Relaxed structures from a DFT study of these cases:
- an O vacancy with 2 Al in place of 2 Hf beside it near the interface of amorphous HfO2 on amorphous In2O3
- an O vacancy near the interface of amorphous HfO2 on amorphous In2O3

They can include metastable forms and reference structures, such as a clean host or a free molecule. Learned potentials proposed many of the starting structures, and made any amorphous part.

A periodic cell (Al2Hf38In52O157), relaxed in HSE06:
249
Lattice="11 0 0 0 11 0 0 0 26.2338" pbc="T T T"
O 10.861 9.507 0.016
Hf 7.705 8.124 0.224
O 9.508 7.164 0.267
O 5.778 9.452 0.273
O 10.997 4.557 0.42
Hf 5.576 5.513 0.369
O 3.877 6.462 0.523
In 9.827 0.245 0.618
O 1.052 0.864 0.564
In 1.795 5.695 0.559
O 7.734 0.854 0.729
O 2.715 3.681 0.999
O 2.728 9.719 1.079
In 5.735 0.346 1.387
In 0.767 2.912 1.433
In 4.21 8.321 1.366
O 3.79 1.289 1.603
O 6.538 7.11 1.626
O 8.648 9.322 1.685
O 9.909 1.96 1.909
In 10.725 8.325 1.901
In 7.951 2.853 2.043
O 5.574 4.622 2.145
O 1.502 7.228 2.069
In 2.108 0.165 2.444
O 6.123 2.026 2.621
In 4.205 3.081 2.711
O 1.021 4.757 2.933
O 8.307 4.715 2.99
O 0.226 10.155 3.088
O 5.675 10.224 3.24
O 1.367 1.958 3.297
O 4.186 7.608 3.348
In 7.497 9.213 3.361
In 6.602 5.902 3.45
In 10.169 5.316 3.645
O 10.063 7.422 3.745
In 2.353 6.46 3.797
In 10.294 1.437 3.936
O 8.262 2.019 4.109
O 3.499 4.526 4.194
O 7.211 7.567 4.469
O 2.692 10.573 4.496
In 6.366 0.969 4.56
O 4.388 2.037 4.655
In 1.581 3.62 4.682
O 10.441 3.409 4.78
In 4.229 9.063 4.856
O 7.925 10.442 4.963
In 0.822 9.605 5.057
O 2.25 8.044 5.314
O 6.446 5.012 5.436
In 8.354 3.553 5.583
O 1.291 5.587 5.616
In 8.991 7.506 5.63
O 10.718 0.467 5.701
O 9.268 5.475 5.715
In 4.814 3.743 5.826
In 3.233 0.895 6.11
O 5.118 10.702 6.135
O 6.718 2.387 6.229
O 1.848 2.545 6.428
O 10.387 8.885 6.471
O 4.673 7.919 6.622
In 9.021 10.541 6.685
In 2.635 6.722 7.02
In 10.784 4.956 7.092
In 6.059 6.328 7.175
O 7.651 7.825 7.188
O 4.211 5.213 7.267
In 0.367 1.576 7.541
O 4.238 2.356 7.472
O 9.672 3.108 7.476
O 1.93 10.912 7.559
In 6.028 1.342 7.847
In 5.782 9.321 7.837
O 7.445 10.744 8.087
O 1.602 5.018 8.193
O 10.169 0.083 8.408
O 10.13 6.452 8.403
In 3.005 3.613 8.582
O 1.705 7.68 8.602
In 0.377 9.242 8.581
O 7.319 5.105 8.685
O 4.766 10.912 8.95
In 8.309 7.158 9.119
O 6.008 7.636 9.072
O 1.551 2.152 9.37
In 8.734 3.439 9.428
In 2.729 0.348 9.521
O 6.644 2.328 9.598
In 0.74 6.045 9.805
O 9.602 8.855 9.758
O 10.485 4.309 10.016
In 8.726 10.776 10.076
In 6.051 4.402 10.216
O 4.066 4.074 10.271
O 1.421 9.992 10.342
O 9.287 1.76 10.698
In 5.691 0.762 10.795
O 6.708 9.939 10.828
O 3.62 7.349 11.111
In 5.68 7.905 11.108
In 0.442 2.885 11.151
O 7.942 7.283 11.212
O 3.733 1.014 11.253
O 7.785 4.127 11.433
O 1.676 4.852 11.508
O 0.497 7.251 11.522
In 2.126 8.592 11.639
O 5.754 5.851 11.716
In 9.694 8.267 11.91
In 3.681 5.39 12.019
O 8.989 10.253 12.193
O 6.637 1.091 12.613
In 8.26 2.472 12.571
In 7.671 5.819 12.742
O 1.29 1.788 12.77
In 3.329 2.113 12.939
O 10.293 3.664 12.857
In 0.252 5.513 13.012
O 5.652 8.579 13.128
In 7.026 10.089 13.062
O 4.563 3.694 13.212
O 9.478 6.698 13.429
O 2.94 9.153 13.425
O 10.81 8.976 13.641
O 3.764 6.215 14.044
O 9.395 1.685 14.102
In 9.841 10.716 14.121
O 1.59 4.116 14.223
Hf 0.305 2.639 14.5
O 7.296 3.06 14.508
O 3.778 0.94 14.586
O 6.816 5.703 14.618
Hf 4.292 8.094 14.681
In 2.183 10.476 14.755
O 0.779 6.418 14.865
O 8.089 9.859 14.89
Hf 5.562 4.021 14.96
O 0.498 0.54 15.144
Hf 10.55 7.877 15.303
Hf 2.478 5.467 15.537
Al 8.511 2.415 15.674
O 9.884 3.663 15.681
O 5.881 8.114 15.794
O 1.231 8.869 15.768
O 3.565 3.812 15.964
O 3.716 9.761 16.113
Hf 4.805 0.671 16.329
O 9.179 6.544 16.302
O 5.728 2.486 16.442
Hf 7.064 6.782 16.442
O 3.282 7.177 16.361
O 9.066 0.886 16.496
O 0.987 2.401 16.564
O 5.691 5.219 16.737
Al 8.23 10.211 16.695
O 9.959 9.467 16.796
O 6.419 10.708 17.103
O 8.051 3.276 17.277
Hf 9.403 4.768 17.27
Hf 0.057 0.804 17.389
O 1.706 5.059 17.392
Hf 2.285 8.563 17.41
O 7.777 8.462 17.617
O 3.516 1.144 17.663
Hf 2.54 3.168 17.684
Hf 6.267 3.877 18.038
O 1.385 10.404 17.994
O 0.566 7.51 18.061
O 7.613 5.59 18.265
O 4.384 3.392 18.608
Hf 9.859 8.645 18.737
O 8.455 10.445 18.724
O 10.576 4.47 18.805
Hf 6.552 9.723 18.924
O 10.04 1.589 19.018
O 1.448 1.723 18.978
O 3.193 9.121 19.219
Hf 1.171 5.847 19.346
Hf 2.84 0.183 19.416
O 5.842 7.911 19.367
O 3.082 6.391 19.497
O 2.114 3.942 19.671
O 5.004 10.869 19.712
O 8.998 7.245 19.861
Hf 0.202 2.955 20.142
O 6.118 4.442 20.107
Hf 7.118 6.413 20.191
O 10.412 9.88 20.225
Hf 8.926 0.585 20.403
Hf 4.01 7.706 20.499
O 7.198 1.809 20.571
Hf 4.083 3.644 20.555
O 0.459 7.416 20.621
O 3.608 1.682 20.826
O 7.165 10.221 20.962
O 0.249 4.911 21.193
O 1.852 10.756 21.233
O 9.572 2.456 21.339
O 8.404 5.138 21.269
Hf 5.622 0.751 21.465
O 5.451 6.661 21.468
Hf 0.792 9.085 21.715
Hf 7.413 3.494 21.824
Hf 9.87 6.529 21.824
O 1.072 2.473 22.005
O 3.186 4.725 21.986
O 7.781 7.563 22.004
O 2.743 8.083 22.017
O 5.364 2.81 22.132
O 9.304 0.103 22.358
O 9.98 8.505 22.628
O 4.254 10.904 22.679
Hf 2.479 1.076 22.812
Hf 8.009 9.545 22.848
Hf 1.299 4.448 23.007
O 6.407 4.785 23.173
O 0.655 6.471 23.171
Hf 10.223 1.768 23.271
Hf 6.426 6.809 23.361
O 6.771 0.298 23.487
O 8.194 2.763 23.499
Hf 4.402 4.412 23.643
O 6.118 8.836 23.592
O 0.822 0.598 23.837
O 2.991 2.827 23.825
O 1.107 9.034 23.812
O 9.251 6.241 23.907
O 4.508 6.456 23.93
O 10.75 3.633 24.003
Hf 2.575 7.321 23.986
O 2.476 5.231 24.5
Hf 5.01 10.307 24.508
Hf 10.443 7.86 24.68
O 3.156 0.454 24.842
O 8.54 8.979 24.77
O 3.474 8.939 24.89
O 9.358 1.099 25.004
Hf 7.44 1.752 25.089
In 9.426 4.71 25.325
O 6.848 6.57 25.39
O 4.981 3.906 25.529
Hf 1.743 10.145 25.511
O 5.495 1.116 25.577
O 1.241 7.341 25.591
In 3.562 2.251 25.888
O 7.879 3.561 26.184
